Relaxed structures from a DFT study of one Ga atom on free-standing monolayer 1H-NbS2 with two S vacancies, one in each face and as close as they can be

They can include metastable forms and reference structures, such as a clean host or a free molecule. Learned potentials proposed many of the starting structures, and made any amorphous part.

A slab (GaNb16S30), relaxed in rev-vdW-DF2:
47
Lattice="13.3287 0 0 -6.6643 11.543 0 0 0 17" pbc="T T F"
S 1.651 2.829 6.649
S 5.04 8.699 6.649
S 3.267 0.021 6.72
S 6.644 0.022 6.703
S 10.05 0.029 6.669
S 11.664 2.825 6.668
S 4.982 2.882 6.689
S 8.321 2.892 6.684
S -0.02 5.763 6.694
S 3.325 5.775 6.67
S 6.659 5.787 6.692
S 9.967 5.778 6.704
S -1.72 8.689 6.714
S 1.664 8.68 6.692
S 8.279 8.704 6.717
Nb 1.656 1.009 8.238
Nb 8.33 0.98 8.244
Nb 11.673 0.957 8.218
Nb 0 3.794 8.238
Nb 9.982 3.837 8.245
Nb 3.327 3.856 8.231
Nb 1.672 6.733 8.245
Nb 4.987 6.735 8.231
Nb 3.378 9.645 8.238
Nb 6.619 9.601 8.238
Nb 4.988 0.982 8.267
Nb 6.663 3.845 8.253
Nb -1.679 6.742 8.256
Nb 8.309 6.737 8.267
Nb -3.377 9.642 8.301
Nb -0.011 9.626 8.256
S 6.672 0.021 9.813
S 10.065 0.019 9.797
S 1.656 2.849 9.815
S 11.681 2.817 9.798
S 4.979 2.906 9.814
S 8.328 2.887 9.814
S -0.009 5.753 9.797
S 3.331 5.771 9.804
S 6.638 5.777 9.812
S 9.981 5.754 9.813
S -1.679 8.665 9.83
S 1.678 8.676 9.8
S 5.025 8.684 9.816
S -4.985 8.642 9.936
S -3.313 11.538 9.932
Ga -5.653 10.959 10.351

A slab (GaNb16S30), relaxed in rev-vdW-DF2:
47
Lattice="13.3287 0 0 -6.6643 11.543 0 0 0 17" pbc="T T F"
S 10.026 0.007 6.233
S 11.671 2.857 6.233
S 3.272 0.018 6.333
S 6.669 -0.001 6.272
S 1.679 2.787 6.294
S 4.999 2.868 6.328
S 8.344 2.878 6.292
S -3.329 5.768 6.272
S 0.016 5.764 6.285
S 3.366 5.752 6.268
S 6.68 5.779 6.328
S 1.681 8.647 6.285
S -1.67 8.659 6.309
S 5.09 8.695 6.294
S 8.285 8.7 6.333
Nb 11.704 0.938 7.687
Nb 8.329 0.954 7.836
Nb 0.033 3.811 7.819
Nb 10.002 3.853 7.836
Nb 1.712 6.707 7.84
Nb 3.381 9.608 7.819
Nb 1.629 0.921 7.871
Nb 5.064 0.938 7.878
Nb 6.699 3.828 7.879
Nb 3.339 3.874 7.861
Nb -1.666 6.704 7.852
Nb 4.979 6.713 7.861
Nb 8.384 6.688 7.878
Nb -3.33 9.618 7.884
Nb 0.025 9.634 7.852
Nb 6.681 9.671 7.871
S 3.272 0.021 9.426
S 10.136 0.002 9.36
S 1.652 2.796 9.414
S 11.731 2.764 9.359
S 4.99 2.874 9.42
S 8.379 2.857 9.413
S -3.303 5.738 9.445
S 0.026 5.74 9.395
S 3.351 5.76 9.443
S 6.67 5.784 9.42
S -1.645 8.645 9.42
S 1.706 8.65 9.394
S 5.068 8.714 9.414
S 8.282 8.698 9.426
S 0.044 11.535 9.445
Ga 12.391 0.542 10.767

A slab (GaNb16S30), relaxed in rev-vdW-DF2:
47
Lattice="13.3287 0 0 -6.6643 11.543 0 0 0 17" pbc="T T F"
S 11.683 2.833 6.647
S -3.318 5.789 6.638
S 8.291 8.705 6.646
S 3.271 0.036 6.652
S 6.687 0.027 6.676
S 10.072 0.031 6.71
S 1.668 2.823 6.657
S 4.995 2.886 6.677
S 8.342 2.888 6.68
S 0.028 5.773 6.672
S 3.363 5.786 6.673
S 6.666 5.795 6.664
S -1.653 8.678 6.68
S 1.722 8.685 6.711
S 5.056 8.704 6.72
Nb 1.639 0.946 8.2
Nb 5.011 0.967 8.228
Nb 8.341 0.976 8.248
Nb 11.691 1.007 8.231
Nb 0.013 3.816 8.222
Nb 3.344 3.869 8.229
Nb 6.665 3.872 8.231
Nb 9.997 3.878 8.21
Nb -1.663 6.716 8.224
Nb 1.701 6.726 8.244
Nb 8.348 6.712 8.211
Nb 6.716 9.631 8.226
Nb -3.354 9.65 8.219
Nb 0.029 9.65 8.241
Nb 5.013 6.716 8.253
Nb 3.384 9.657 8.29
S 3.257 0.025 9.778
S 6.661 0.028 9.806
S 1.649 2.813 9.777
S 4.992 2.882 9.786
S 8.346 2.912 9.785
S 11.673 2.86 9.787
S -3.327 5.782 9.795
S 0.012 5.762 9.787
S 3.349 5.76 9.817
S 6.692 5.784 9.802
S -1.671 8.672 9.774
S 1.678 8.662 9.809
S 8.307 8.685 9.784
S 9.982 0.006 9.918
S 4.993 8.648 9.91
Ga 5.658 10.965 10.362
